Relaxed surfaces of Zr2I7Rb3 (C2/c)

Miller indices refer to the conventional cell with roughly a = 10.2 Å, b = 10.2 Å, c = 36.9 Å, beta = 96.6°. A slab's termination, or an adsorbate's site, needn't be the most stable one. Unless it was free, the lattice is the bulk crystal's, which may come from another functional.

A (221) slab (112 I, 48 Rb and 32 Zr atoms), relaxed in r2SCAN+rVV10 with the first 124 atoms held:
192
Lattice="7.2415 0 0 1.1954 74.2144 0 0 0 34.8339" pbc="T T F"
I 0.902 6.508 13.404
Rb 4.523 6.454 13.426
I 1.503 43.597 13.416
Rb 5.124 43.577 13.385
I 6.324 17.201 13.523
Zr 1.503 38.011 13.512
Zr 5.122 38.009 13.515
I 3.299 54.312 13.511
Zr 4.419 19.383 13.913
Zr 1.393 56.492 13.914
Rb 0.899 10.067 14.054
I 4.52 10.059 14.063
Rb 1.507 47.161 14.062
I 5.127 47.168 14.053
I 1.536 20.956 14.201
I 5.715 58.082 14.202
I 0.907 2.343 14.527
I 4.525 2.369 14.491
I 3.306 40.024 14.61
I 6.94 40.022 14.611
I 0.897 13.63 14.706
Rb 4.501 13.662 14.716
I 1.509 50.72 14.707
Rb 5.142 50.762 14.711
Rb 3.294 24.749 14.891
I 6.927 24.791 14.895
Rb 3.936 61.849 14.886
I 7.54 61.881 14.895
I 1.497 35.489 14.99
I 5.13 35.487 14.992
I 3.912 73.142 15.11
I 7.53 73.168 15.075
I 2.722 17.429 15.399
I 6.9 54.555 15.4
I 3.309 28.343 15.548
Rb 6.93 28.35 15.539
Rb 7.538 65.444 15.547
I 3.917 65.452 15.538
Zr 7.044 19.019 15.687
Zr 4.018 56.127 15.689
I 5.138 21.199 16.09
Zr 3.314 37.501 16.087
Zr 6.933 37.499 16.089
I 2.113 58.31 16.078
Rb 3.313 31.934 16.217
I 6.933 31.914 16.186
I 7.535 69.003 16.197
Rb 3.914 69.057 16.175
Rb 0.906 5.822 16.947
I 4.526 5.841 16.978
Rb 1.5 42.913 16.988
I 5.121 42.967 16.966
Zr 0.904 0.254 17.077
Zr 4.526 0.256 17.074
I 6.322 16.557 17.073
I 3.301 53.66 17.085
Zr 4.416 18.736 17.477
Zr 1.396 55.842 17.475
I 0.909 9.413 17.615
Rb 4.53 9.405 17.624
I 1.497 46.518 17.625
Rb 5.117 46.526 17.616
I 1.497 20.327 17.765
I 5.755 57.414 17.764
I 1.502 38.828 18.053
I 5.125 38.802 18.089
I 2.722 2.266 18.173
I 6.33 2.268 18.172
Rb 0.924 13.006 18.273
I 4.532 12.965 18.269
Rb 1.478 50.121 18.278
I 5.115 50.089 18.268
Rb 6.959 24.094 18.448
I 3.321 24.126 18.457
I 3.905 61.25 18.457
Rb 7.513 61.208 18.453
I 3.312 35.413 18.637
I 2.107 71.946 18.554
I 5.715 71.948 18.552
I 6.935 35.387 18.673
I 2.682 16.8 18.962
I 6.94 53.888 18.961
Rb 3.32 27.689 19.109
I 6.94 27.696 19.1
Rb 3.907 64.809 19.101
I 7.528 64.802 19.11
Zr 4.021 55.478 19.249
Zr 7.041 18.372 19.251
I 5.136 20.555 19.64
Zr 7.533 73.96 19.649
Rb 6.937 31.302 19.737
I 2.115 57.658 19.652
I 3.911 68.373 19.748
Zr 3.91 73.958 19.652
I 3.316 31.247 19.759
Rb 7.531 68.393 19.779
I 0.902 5.212 20.529
I 1.503 42.3 20.54
Rb 5.124 42.281 20.509
Rb 4.523 5.157 20.551
I 6.324 15.904 20.648
Zr 1.503 36.715 20.636
Zr 5.123 36.713 20.639
I 3.299 53.016 20.636
Zr 4.419 18.087 21.037
Zr 1.393 55.195 21.039
Rb 0.899 8.77 21.179
I 4.52 8.763 21.188
Rb 1.507 45.864 21.187
I 5.128 45.872 21.178
I 1.537 19.659 21.326
I 5.715 56.785 21.327
I 4.525 1.072 21.616
I 0.907 1.046 21.651
I 3.307 38.727 21.734
I 6.94 38.725 21.736
I 0.897 12.333 21.831
Rb 4.501 12.365 21.84
I 1.509 49.424 21.831
Rb 5.142 49.465 21.835
Rb 3.295 23.453 22.015
I 6.928 23.494 22.019
Rb 3.936 60.553 22.01
I 7.54 60.585 22.02
I 2.717 1.135 7.883
I 6.341 0.171 8.192
I 3.241 55.396 9.616
I 5.118 44.228 9.851
Rb 1.497 44.33 9.91
Zr 0.89 1.358 10.162
Zr 4.547 1.356 10.159
I 6.027 58.522 10.269
I 1.485 47.878 10.45
Rb 5.106 47.802 10.488
Zr 1.296 57.017 10.825
I 2.724 3.441 11.123
I 6.338 3.43 11.069
I 5.08 51.362 11.12
I 3.316 38.049 11.204
Rb 1.466 51.413 11.172
Rb 7.435 62.41 11.341
I 3.838 62.49 11.302
I 6.933 36.851 11.544
I 2.104 73.077 11.574
I 5.721 73.075 11.573
I 6.821 54.987 11.749
Rb 3.867 66.015 11.948
I 7.488 66.011 11.924
Zr 4.032 56.749 12.116
I 2.29 59.032 12.503
I 3.888 69.543 12.634
Rb 7.508 69.551 12.649
Zr 2.719 0.91 12.659
Zr 6.336 0.91 12.674
I 1.492 34.152 22.058
I 5.126 34.163 22.132
Zr 4.032 54.917 22.496
I 2.653 16.124 22.637
I 3.302 27.022 22.692
Rb 6.923 27.042 22.697
I 3.917 64.086 22.719
Rb 7.538 64.149 22.668
Zr 7.073 17.68 22.862
I 6.602 53.429 22.968
Zr 3.328 36.198 23.112
Zr 6.918 36.195 23.121
I 5.131 19.866 23.283
Rb 3.287 30.579 23.332
I 6.909 30.627 23.343
Rb 3.916 67.621 23.26
I 7.536 67.739 23.305
I 2.082 56.642 23.531
Rb 0.929 4.591 24.042
I 4.55 4.545 24.115
I 6.134 15.15 24.25
Zr 4.404 17.433 24.663
I 0.947 8.137 24.793
Rb 4.567 8.102 24.755
I 1.621 19.212 25.018
I 5.122 37.339 25.112
Rb 0.999 11.722 25.371
I 4.597 11.653 25.411
I 1.506 36.247 25.412
Rb 6.974 22.791 25.552
I 3.359 22.854 25.614
Zr 7.166 17.155 25.928
I 6.951 26.33 26.302
Rb 3.329 26.4 26.266
I 2.422 15.665 26.526
Rb 6.937 29.877 26.844
I 3.316 29.978 26.876
I 5.214 18.748 27.164

A (221) slab (112 I, 48 Rb and 32 Zr atoms), relaxed in r2SCAN+rVV10 with the first 126 atoms held:
192
Lattice="7.2415 0 0 1.1954 74.2144 0 0 0 34.8987" pbc="T T F"
Zr 3.314 37.501 12.708
Zr 6.933 37.499 12.711
Rb 3.313 31.934 12.838
I 6.933 31.914 12.807
I 7.535 69.003 12.819
Rb 3.914 69.057 12.797
Rb 0.906 5.822 13.568
I 4.526 5.841 13.599
Rb 1.5 42.913 13.61
I 5.121 42.967 13.588
Zr 0.904 0.254 13.698
Zr 4.526 0.256 13.696
I 6.322 16.557 13.695
I 3.301 53.66 13.707
Zr 4.416 18.736 14.098
Zr 1.396 55.842 14.096
I 0.909 9.413 14.237
Rb 4.53 9.405 14.246
I 1.497 46.518 14.247
Rb 5.117 46.526 14.238
I 1.497 20.327 14.386
I 5.755 57.414 14.385
I 1.502 38.828 14.675
I 5.125 38.802 14.711
I 2.722 2.266 14.795
I 6.33 2.268 14.793
Rb 0.924 13.006 14.894
I 4.532 12.965 14.89
Rb 1.478 50.121 14.899
I 5.115 50.089 14.89
I 3.321 24.126 15.079
Rb 6.959 24.094 15.069
I 3.905 61.25 15.078
Rb 7.513 61.208 15.075
I 2.107 71.946 15.176
I 5.715 71.948 15.174
I 3.312 35.413 15.258
I 6.935 35.387 15.294
I 2.682 16.8 15.584
I 6.94 53.888 15.583
Rb 3.32 27.689 15.731
I 6.94 27.696 15.722
Rb 3.907 64.809 15.723
I 7.528 64.802 15.732
Zr 7.041 18.372 15.872
Zr 4.021 55.478 15.871
I 5.136 20.555 16.262
I 2.115 57.658 16.274
Zr 3.91 73.958 16.273
Zr 7.533 73.96 16.271
I 3.316 31.247 16.381
Rb 6.937 31.302 16.359
I 3.911 68.373 16.369
Rb 7.531 68.393 16.4
Rb 5.124 42.281 17.131
I 0.902 5.212 17.15
Rb 4.523 5.157 17.172
I 1.503 42.3 17.162
I 6.324 15.904 17.269
Zr 1.503 36.715 17.258
Zr 5.123 36.713 17.261
I 3.299 53.016 17.257
Zr 4.419 18.087 17.659
Zr 1.393 55.195 17.66
Rb 0.899 8.77 17.8
I 4.52 8.763 17.809
Rb 1.507 45.864 17.808
I 5.128 45.872 17.799
I 1.537 19.659 17.947
I 5.715 56.785 17.948
I 4.525 1.072 18.237
I 0.907 1.046 18.273
I 3.307 38.727 18.356
I 6.94 38.725 18.357
I 0.897 12.333 18.452
Rb 4.501 12.365 18.462
I 1.509 49.424 18.453
Rb 5.142 49.465 18.457
Rb 3.295 23.453 18.637
I 6.928 23.494 18.641
Rb 3.936 60.553 18.632
I 7.54 60.585 18.641
I 1.497 34.193 18.736
I 5.13 34.191 18.738
I 7.53 71.872 18.821
I 3.912 71.846 18.856
I 2.722 16.132 19.145
I 6.901 53.259 19.146
I 3.309 27.046 19.294
Rb 6.93 27.054 19.285
Rb 7.538 64.147 19.293
I 3.917 64.155 19.284
Zr 7.044 17.723 19.433
Zr 4.018 54.831 19.435
I 5.138 19.902 19.836
Zr 3.314 36.205 19.833
Zr 6.934 36.203 19.835
I 2.113 57.014 19.824
I 6.934 30.618 19.932
I 7.535 67.706 19.943
Rb 3.914 67.761 19.921
Rb 3.313 30.637 19.963
Rb 0.906 4.525 20.693
I 4.527 4.545 20.724
Rb 1.5 41.616 20.734
I 5.121 41.671 20.712
I 6.322 15.26 20.819
I 3.301 52.363 20.831
Zr 2.1 73.172 20.823
Zr 5.722 73.174 20.82
Zr 4.416 17.44 21.223
Zr 1.396 54.546 21.221
I 0.909 8.116 21.361
Rb 4.53 8.109 21.37
I 1.497 45.222 21.371
Rb 5.118 45.229 21.362
I 1.497 19.03 21.511
I 5.755 56.118 21.51
I 1.502 37.531 21.799
I 5.125 37.505 21.835
I 2.722 0.97 21.919
I 6.33 0.972 21.918
Rb 0.924 11.71 22.019
I 4.533 11.668 22.015
Rb 1.478 48.824 22.024
I 5.116 48.792 22.015
I 6.935 37.871 7.943
I 3.971 62.596 7.969
Rb 7.593 62.673 8.038
I 3.317 36.844 8.243
Rb 3.955 66.179 8.586
I 7.575 66.211 8.566
I 3.937 69.729 9.241
Rb 7.558 69.746 9.333
I 6.261 17.648 9.798
I 0.899 6.459 10.033
Rb 4.52 6.571 10.09
Zr 1.521 37.998 10.23
Zr 5.109 38.001 10.231
I 1.806 20.772 10.458
I 4.508 10.117 10.634
Rb 0.887 10.041 10.671
Zr 4.316 19.267 11.011
I 3.313 40.048 11.196
I 0.863 13.599 11.304
I 6.943 40.058 11.264
I 6.339 0.209 11.385
Rb 4.49 13.662 11.357
Rb 3.219 24.751 11.542
I 6.859 24.808 11.507
I 7.606 61.741 11.499
Rb 3.985 61.899 11.517
I 1.501 35.47 11.624
I 5.126 35.472 11.621
I 3.91 73.253 11.751
I 2.601 17.233 11.933
I 3.278 28.364 12.122
Rb 7.567 65.41 12.141
I 3.946 65.472 12.144
Rb 6.899 28.354 12.152
Zr 7.054 18.995 12.3
I 5.315 21.283 12.685
Rb 6.893 22.723 22.156
I 3.267 22.769 22.213
I 2.1 70.614 22.321
I 5.712 70.605 22.255
Zr 7.056 17.162 22.679
Rb 3.29 26.341 22.845
I 6.873 52.573 22.806
I 6.91 26.268 22.885
Zr 4.064 54.124 23.048
I 2.384 15.673 23.149
Zr 3.893 72.656 23.3
Zr 7.546 72.655 23.297
Rb 6.921 29.809 23.434
I 3.3 29.929 23.484
I 2.121 56.31 23.477
I 5.104 18.885 23.716
Rb 5.149 41.029 24.221
I 1.529 40.992 24.299
I 3.11 51.579 24.415
Zr 1.385 53.859 24.838
Rb 1.545 44.544 24.935
I 5.166 44.579 24.974
I 5.89 55.641 25.223
I 2.096 73.8 25.292
I 1.576 48.093 25.591
Rb 5.218 48.163 25.553
I 5.721 72.781 25.586
Zr 4.18 53.57 26.083
I 6.643 52.045 26.673
I 2.201 55.061 27.389

A (22-1) slab (112 I, 48 Rb and 32 Zr atoms), relaxed in r2SCAN+rVV10 with the first 88 atoms held:
192
Lattice="7.2415 0 0 1.1959 73.0251 0 0 0 29.1827" pbc="T T F"
I 5.136 20.409 11.834
I 2.115 56.92 11.846
I 2.682 16.594 11.901
Zr 7.041 18.192 11.877
I 6.941 53.087 11.904
Zr 4.021 54.703 11.876
I 0.909 9.086 12.022
Rb 4.53 9.08 12.032
Rb 0.924 12.738 11.965
I 4.532 12.697 11.969
I 1.497 45.599 12.032
Rb 5.118 45.605 12.021
I 5.116 49.226 11.966
Rb 1.478 49.259 11.969
Rb 0.906 5.433 12.067
I 4.526 5.459 12.093
Rb 1.5 41.938 12.11
I 5.121 41.987 12.078
Zr 3.314 36.455 12.282
Zr 6.934 36.454 12.285
Zr 0.904 -0.002 13.28
Zr 4.526 0 13.277
I 3.309 27.367 13.541
Rb 6.93 27.373 13.53
Rb 3.313 31.02 13.496
I 6.934 30.995 13.469
I 3.918 63.88 13.531
Rb 7.538 63.874 13.541
Rb 3.914 67.54 13.452
I 7.535 67.491 13.484
Rb 3.295 23.715 13.597
I 6.928 23.756 13.593
Rb 3.936 60.219 13.594
I 7.54 60.252 13.597
I 6.324 16.044 13.729
Zr 4.419 18.261 13.685
I 1.537 19.859 13.661
I 3.3 52.559 13.716
Zr 1.394 54.775 13.686
I 5.715 56.391 13.659
I 2.722 2.186 13.963
I 6.33 2.187 13.961
I 1.502 38.139 13.952
I 5.125 38.121 13.992
I 3.312 34.904 15.191
I 6.935 34.886 15.231
I 2.108 70.838 15.221
I 5.716 70.839 15.219
I 2.722 16.634 15.524
Zr 7.044 18.25 15.496
I 5.138 20.467 15.466
I 6.901 53.166 15.521
Zr 4.018 54.764 15.498
I 2.113 56.981 15.454
Rb 0.899 9.151 15.642
I 0.897 12.773 15.586
Rb 4.501 12.806 15.589
I 5.128 45.658 15.642
I 1.51 49.269 15.59
Rb 5.143 49.31 15.585
I 0.902 5.534 15.699
Rb 4.523 5.485 15.731
I 4.52 9.146 15.652
I 1.504 42.031 15.713
Rb 5.125 42.005 15.687
Rb 1.507 45.652 15.652
Zr 2.715 0 15.905
Zr 6.337 0.002 15.902
Zr 1.504 36.571 16.898
Zr 5.123 36.57 16.901
I 3.317 31.038 17.104
Rb 6.937 31.087 17.072
I 3.911 67.566 17.09
Rb 7.532 67.592 17.116
I 3.322 23.799 17.217
Rb 6.959 23.766 17.214
Rb 3.32 27.421 17.161
I 6.94 27.426 17.151
I 3.905 60.328 17.213
Rb 7.514 60.287 17.217
Rb 3.907 63.945 17.151
I 7.528 63.939 17.161
I 6.322 16.105 17.336
Zr 4.416 18.322 17.307
I 1.497 19.938 17.279
I 3.302 52.616 17.349
Zr 1.397 54.833 17.305
I 5.755 56.431 17.282
I 3.319 35.811 7.536
I 5.246 20.01 7.844
I 2.208 56.424 7.795
I 2.508 16.884 7.943
I 6.642 53.266 7.962
I 6.934 34.772 8.098
I 0.796 5.96 8.332
I 0.723 12.966 8.316
I 5.146 45.66 8.348
I 1.57 49.186 8.331
Rb 4.419 6.01 8.439
Rb 0.785 9.448 8.394
I 4.405 9.519 8.382
Rb 4.303 13.051 8.376
Rb 1.525 45.593 8.405
Rb 5.214 49.299 8.376
I 1.485 41.963 8.453
Rb 5.105 42.085 8.501
I 2.105 72.094 8.609
I 5.727 71.824 8.694
Zr 7.184 18.198 8.755
Zr 4.17 54.688 8.776
I 4.525 2.497 9.389
Zr 1.492 36.401 9.749
I 3.327 30.986 9.84
Rb 6.948 30.995 9.826
Zr 5.135 36.397 9.76
I 3.845 67.581 9.845
Rb 7.467 67.625 9.849
Rb 3.341 27.375 9.911
I 6.962 27.354 9.857
Rb 3.861 63.948 9.907
I 7.482 63.973 9.865
I 1.619 20.079 10.003
Rb 6.985 23.736 9.986
I 3.373 23.751 9.96
I 5.912 56.555 9.973
I 3.852 60.296 9.958
Rb 7.479 60.375 9.998
I 6.148 15.946 10.059
Zr 4.405 18.254 10.064
I 3.12 52.427 10.064
Zr 1.381 54.743 10.069
I 0.912 2.59 10.164
I 3.305 38.638 10.329
I 6.936 38.605 10.253
Zr 2.778 0.413 10.405
Zr 6.278 0.42 10.399
I 1.495 34.246 11.663
I 5.133 34.244 11.67
I 3.905 71.074 11.973
I 7.539 71.085 11.963
I 0.898 1.94 17.22
I 4.532 1.951 17.209
I 3.304 38.781 17.513
I 6.942 38.779 17.52
Zr 2.159 72.605 18.784
Zr 5.66 72.612 18.778
I 1.501 34.42 18.93
I 5.132 34.387 18.853
I 7.526 70.435 19.018
Zr 7.056 18.282 19.114
I 5.318 20.598 19.119
Zr 4.032 54.771 19.118
I 2.289 57.079 19.123
Rb 0.959 12.65 19.184
I 4.586 12.729 19.225
I 2.525 16.47 19.21
Rb 1.452 49.289 19.197
I 5.064 49.274 19.222
I 6.818 52.946 19.18
Rb 0.971 5.4 19.334
I 4.592 5.444 19.338
I 0.956 9.052 19.318
Rb 4.576 9.077 19.276
I 5.111 42.039 19.342
I 1.476 45.672 19.326
Rb 5.097 45.651 19.272
Zr 3.302 36.628 19.423
Zr 6.945 36.624 19.433
Rb 1.49 42.03 19.356
I 3.913 70.528 19.793
Zr 4.267 18.337 20.406
Zr 1.253 54.828 20.428
I 2.71 1.201 20.488
I 6.332 0.931 20.574
Rb 3.332 30.94 20.682
I 6.953 31.062 20.73
Rb 4.019 67.015 20.743
Rb 3.223 23.726 20.806
I 3.291 27.365 20.834
Rb 6.912 27.432 20.778
Rb 4.134 59.975 20.807
I 4.032 63.506 20.801
Rb 7.653 63.577 20.789
I 6.868 23.839 20.852
I 7.715 60.059 20.867
I 7.642 67.065 20.851
I 1.504 38.253 21.085
I 1.795 19.759 21.221
I 5.929 56.141 21.239
I 3.191 53.015 21.339
I 6.229 16.601 21.388
I 5.119 37.214 21.646

A (22-1) slab (112 I, 48 Rb and 32 Zr atoms), relaxed in r2SCAN+rVV10 with the first 88 atoms held:
192
Lattice="7.2415 0 0 1.1959 73.0251 0 0 0 29.1827" pbc="T T F"
I 5.136 20.409 11.834
I 2.115 56.92 11.846
I 2.682 16.594 11.901
Zr 7.041 18.192 11.877
I 6.941 53.087 11.904
Zr 4.021 54.703 11.876
I 0.909 9.086 12.022
Rb 4.53 9.08 12.032
Rb 0.924 12.738 11.965
I 4.532 12.697 11.969
I 1.497 45.599 12.032
Rb 5.118 45.605 12.021
I 5.116 49.226 11.966
Rb 1.478 49.259 11.969
Rb 0.906 5.433 12.067
I 4.526 5.459 12.093
Rb 1.5 41.938 12.11
I 5.121 41.987 12.078
Zr 3.314 36.455 12.282
Zr 6.934 36.454 12.285
Zr 0.904 -0.002 13.28
Zr 4.526 0 13.277
I 3.309 27.367 13.541
Rb 6.93 27.373 13.53
Rb 3.313 31.02 13.496
I 6.934 30.995 13.469
I 3.918 63.88 13.531
Rb 7.538 63.874 13.541
Rb 3.914 67.54 13.452
I 7.535 67.491 13.484
Rb 3.295 23.715 13.597
I 6.928 23.756 13.593
Rb 3.936 60.219 13.594
I 7.54 60.252 13.597
I 6.324 16.044 13.729
Zr 4.419 18.261 13.685
I 1.537 19.859 13.661
I 3.3 52.559 13.716
Zr 1.394 54.775 13.686
I 5.715 56.391 13.659
I 2.722 2.186 13.963
I 6.33 2.187 13.961
I 1.502 38.139 13.952
I 5.125 38.121 13.992
I 3.312 34.904 15.191
I 6.935 34.886 15.231
I 2.108 70.838 15.221
I 5.716 70.839 15.219
I 2.722 16.634 15.524
Zr 7.044 18.25 15.496
I 5.138 20.467 15.466
I 6.901 53.166 15.521
Zr 4.018 54.764 15.498
I 2.113 56.981 15.454
Rb 0.899 9.151 15.642
I 0.897 12.773 15.586
Rb 4.501 12.806 15.589
I 5.128 45.658 15.642
I 1.51 49.269 15.59
Rb 5.143 49.31 15.585
I 0.902 5.534 15.699
Rb 4.523 5.485 15.731
I 4.52 9.146 15.652
I 1.504 42.031 15.713
Rb 5.125 42.005 15.687
Rb 1.507 45.652 15.652
Zr 2.715 0 15.905
Zr 6.337 0.002 15.902
Zr 1.504 36.571 16.898
Zr 5.123 36.57 16.901
I 3.317 31.038 17.104
Rb 6.937 31.087 17.072
I 3.911 67.566 17.09
Rb 7.532 67.592 17.116
I 3.322 23.799 17.217
Rb 6.959 23.766 17.214
Rb 3.32 27.421 17.161
I 6.94 27.426 17.151
I 3.905 60.328 17.213
Rb 7.514 60.287 17.217
Rb 3.907 63.945 17.151
I 7.528 63.939 17.161
I 6.322 16.105 17.336
Zr 4.416 18.322 17.307
I 1.497 19.938 17.279
I 3.302 52.616 17.349
Zr 1.397 54.833 17.305
I 5.755 56.431 17.282
I 3.319 35.807 7.538
I 5.254 20.002 7.845
I 2.218 56.416 7.796
I 2.512 16.875 7.947
I 6.651 53.262 7.963
I 6.934 34.776 8.097
I 0.798 5.905 8.345
I 0.724 12.936 8.319
I 5.148 45.659 8.348
I 1.573 49.184 8.331
Rb 4.421 5.97 8.44
Rb 0.784 9.406 8.392
I 4.404 9.483 8.376
Rb 4.307 13.018 8.376
Rb 1.527 45.592 8.406
Rb 5.217 49.296 8.377
I 1.486 41.962 8.453
Rb 5.107 42.083 8.5
I 2.101 72.076 8.618
I 5.728 71.779 8.706
Zr 7.193 18.19 8.76
Zr 4.183 54.686 8.782
I 4.527 2.462 9.408
Zr 1.493 36.401 9.75
I 3.328 30.984 9.841
Rb 6.949 30.992 9.827
Zr 5.135 36.397 9.76
I 3.836 67.56 9.84
Rb 7.457 67.626 9.85
Rb 3.342 27.372 9.911
I 6.963 27.351 9.858
Rb 3.858 63.939 9.906
I 7.478 63.968 9.866
I 1.625 20.079 10.001
I 3.376 23.75 9.961
Rb 6.987 23.733 9.986
I 5.921 56.558 9.972
I 3.849 60.285 9.958
Rb 7.476 60.375 9.998
I 6.15 15.941 10.058
Zr 4.407 18.252 10.068
I 3.123 52.425 10.062
Zr 1.384 54.742 10.073
I 0.912 2.543 10.244
I 3.305 38.638 10.329
I 6.936 38.605 10.252
Zr 2.788 0.367 10.415
Zr 6.266 0.373 10.429
I 1.495 34.246 11.663
I 5.133 34.244 11.67
I 3.906 71.038 11.986
I 7.538 71.045 11.981
I 0.899 1.981 17.202
I 4.532 1.987 17.197
I 3.304 38.781 17.512
I 6.942 38.779 17.519
Zr 2.172 72.652 18.754
Zr 5.65 72.658 18.768
I 1.501 34.42 18.931
I 5.132 34.387 18.854
I 7.526 70.482 18.939
Zr 7.053 18.284 19.11
I 5.314 20.6 19.12
Zr 4.031 54.773 19.115
I 2.287 57.085 19.124
Rb 0.961 12.65 19.184
I 4.588 12.74 19.224
I 2.516 16.467 19.211
Rb 1.45 49.292 19.197
I 5.062 49.275 19.222
I 6.812 52.946 19.182
Rb 0.98 5.399 19.333
I 4.602 5.465 19.343
I 0.959 9.057 19.316
Rb 4.58 9.086 19.276
I 5.11 42.041 19.342
I 1.474 45.674 19.325
Rb 5.095 45.653 19.271
Zr 3.303 36.628 19.422
Zr 6.945 36.624 19.433
Rb 1.489 42.033 19.356
I 3.91 70.563 19.775
Zr 4.254 18.339 20.401
Zr 1.244 54.835 20.423
I 2.71 1.246 20.477
I 6.337 0.949 20.564
Rb 3.331 30.942 20.682
I 6.952 31.063 20.73
Rb 4.016 67.055 20.743
Rb 3.22 23.729 20.806
I 3.289 27.366 20.835
Rb 6.911 27.433 20.777
Rb 4.131 60.008 20.806
I 4.033 63.542 20.806
Rb 7.654 63.619 20.79
I 7.639 67.12 20.838
I 6.865 23.841 20.852
I 7.713 60.09 20.864
I 1.504 38.249 21.086
I 1.787 19.763 21.22
I 5.925 56.15 21.236
I 3.183 53.023 21.338
I 6.22 16.609 21.387
I 5.119 37.218 21.644

A (22-1) slab (112 I, 48 Rb and 32 Zr atoms), relaxed in r2SCAN+rVV10 with the first 120 atoms held:
192
Lattice="7.2415 0 0 1.1959 73.0251 0 0 0 34.5242" pbc="T T F"
Zr 1.503 36.453 13.277
Zr 5.123 36.451 13.28
Rb 3.32 27.302 13.541
I 6.94 27.308 13.531
I 3.316 30.919 13.484
Rb 6.937 30.968 13.452
Rb 3.907 63.826 13.53
I 7.528 63.82 13.541
I 3.911 67.448 13.469
Rb 7.531 67.473 13.496
Rb 6.959 23.647 13.594
I 3.321 23.68 13.597
I 3.905 60.209 13.593
Rb 7.513 60.168 13.597
I 6.322 15.987 13.716
Zr 4.416 18.203 13.686
I 1.497 19.819 13.659
I 3.301 52.498 13.729
Zr 1.396 54.714 13.685
I 5.755 56.313 13.661
I 0.907 1.549 13.992
I 4.525 1.568 13.952
I 3.307 38.641 13.961
I 6.94 38.639 13.963
I 1.497 34.268 15.219
I 5.13 34.266 15.221
I 3.912 71.339 15.231
I 7.531 71.357 15.191
I 2.682 16.594 15.521
Zr 7.041 18.192 15.498
I 5.136 20.409 15.454
I 6.941 53.087 15.524
Zr 4.021 54.703 15.496
I 2.115 56.92 15.466
I 0.909 9.086 15.642
Rb 0.924 12.738 15.585
I 4.532 12.697 15.59
Rb 5.118 45.605 15.642
I 5.116 49.226 15.586
Rb 1.478 49.259 15.589
Rb 0.906 5.433 15.687
I 4.526 5.459 15.713
Rb 4.53 9.08 15.652
Rb 1.5 41.938 15.731
I 5.121 41.987 15.699
I 1.497 45.599 15.652
Zr 3.314 36.455 15.902
Zr 6.934 36.454 15.905
Zr 0.904 -0.002 16.901
Zr 4.526 0 16.898
Rb 3.313 31.02 17.116
I 6.934 30.995 17.09
Rb 3.914 67.54 17.072
I 7.535 67.491 17.104
Rb 3.295 23.715 17.217
I 6.928 23.756 17.213
I 3.309 27.367 17.161
Rb 6.93 27.373 17.151
Rb 3.936 60.219 17.214
I 7.54 60.252 17.217
I 3.918 63.88 17.151
Rb 7.538 63.874 17.161
I 6.324 16.044 17.349
Zr 4.419 18.261 17.305
I 1.537 19.859 17.282
I 3.3 52.559 17.336
Zr 1.394 54.775 17.307
I 5.715 56.391 17.279
I 2.722 2.186 17.583
I 6.33 2.187 17.582
I 1.502 38.139 17.572
I 5.125 38.121 17.612
I 3.312 34.904 18.811
I 2.108 70.838 18.842
I 5.716 70.839 18.84
I 6.935 34.886 18.851
I 2.722 16.634 19.144
Zr 7.044 18.25 19.117
I 5.138 20.467 19.087
I 6.901 53.166 19.142
Zr 4.018 54.764 19.118
I 2.113 56.981 19.074
I 0.897 12.773 19.206
Rb 4.501 12.806 19.209
I 1.51 49.269 19.21
Rb 5.143 49.31 19.206
I 0.902 5.534 19.319
I 4.52 9.146 19.272
Rb 0.899 9.151 19.262
I 1.504 42.031 19.334
Rb 5.125 42.005 19.307
Rb 1.507 45.652 19.272
I 5.128 45.658 19.262
Rb 4.523 5.485 19.351
Zr 2.715 0 19.526
Zr 6.337 0.002 19.523
Zr 1.504 36.571 20.518
Zr 5.123 36.57 20.521
I 3.317 31.038 20.725
Rb 6.937 31.087 20.693
I 3.911 67.566 20.71
Rb 7.532 67.592 20.736
I 3.322 23.799 20.837
Rb 6.959 23.766 20.834
Rb 3.32 27.421 20.782
I 6.94 27.426 20.771
I 3.905 60.328 20.834
Rb 7.514 60.287 20.838
Rb 3.907 63.945 20.771
I 7.528 63.939 20.781
Zr 4.416 18.322 20.927
I 1.497 19.938 20.899
Zr 1.397 54.833 20.925
I 5.755 56.431 20.902
I 6.322 16.105 20.957
I 3.302 52.616 20.969
I 0.907 1.668 21.233
I 4.525 1.686 21.192
I 3.307 38.759 21.202
I 6.94 38.757 21.204
I 3.912 72.159 7.692
I 7.537 71.257 8.181
I 6.262 16.295 9.683
I 1.807 19.485 9.718
I 6.902 30.857 9.841
I 3.262 27.178 9.873
Rb 6.883 27.233 9.904
Rb 3.281 30.789 9.909
Zr 2.085 72.795 9.892
Zr 5.742 72.791 9.889
Rb 3.206 23.539 10.01
I 6.848 23.626 9.956
I 2.724 1.994 10.448
I 6.336 1.971 10.396
Zr 4.317 18.118 10.557
I 3.314 35.923 11.033
I 6.932 34.873 11.614
I 2.105 70.61 11.746
I 5.722 70.607 11.747
I 5.317 20.423 11.804
I 0.844 12.622 11.943
I 2.602 16.302 11.856
Zr 7.055 18.105 11.873
Rb 0.857 9.015 12.02
I 4.477 9.009 11.972
Rb 4.472 12.637 11.99
I 0.841 5.408 12.064
Rb 4.463 5.384 12.15
Zr 3.915 72.819 12.431
Zr 7.532 72.823 12.443
Zr 7.052 18.333 22.409
I 1.504 34.371 22.507
I 5.132 34.35 22.459
Rb 1.068 12.932 22.792
I 4.672 12.9 22.836
I 5.1 49.305 22.822
Zr 4.051 54.787 22.795
I 2.108 57.013 22.783
Rb 0.955 5.662 22.886
I 0.987 9.297 22.929
Rb 4.607 9.265 22.896
I 1.505 45.655 22.913
Rb 5.125 45.67 22.923
Rb 1.466 49.303 22.856
I 6.869 53.214 22.875
I 4.576 5.645 22.962
Rb 1.514 41.993 23.03
I 5.134 42.022 22.973
I 5.103 20.228 23.089
Zr 3.299 36.569 23.054
Zr 6.952 36.571 23.056
I 2.382 16.962 23.161
Rb 3.922 67.515 24.302
I 7.543 67.665 24.321
Rb 3.949 60.321 24.433
Rb 7.553 64.016 24.402
I 7.576 60.411 24.481
I 3.933 63.944 24.453
I 3.108 52.568 24.645
Zr 1.381 54.891 24.606
I 5.841 56.706 24.614
I 1.507 38.144 24.747
I 5.124 37.224 25.254
Zr 4.143 54.862 25.901
Rb 5.215 49.445 26.416
Rb 5.162 42.188 26.549
Rb 1.554 45.754 26.546
I 1.572 49.361 26.488
I 1.541 42.137 26.632
I 5.174 45.808 26.578
I 6.641 53.515 26.778
I 2.193 56.666 26.805
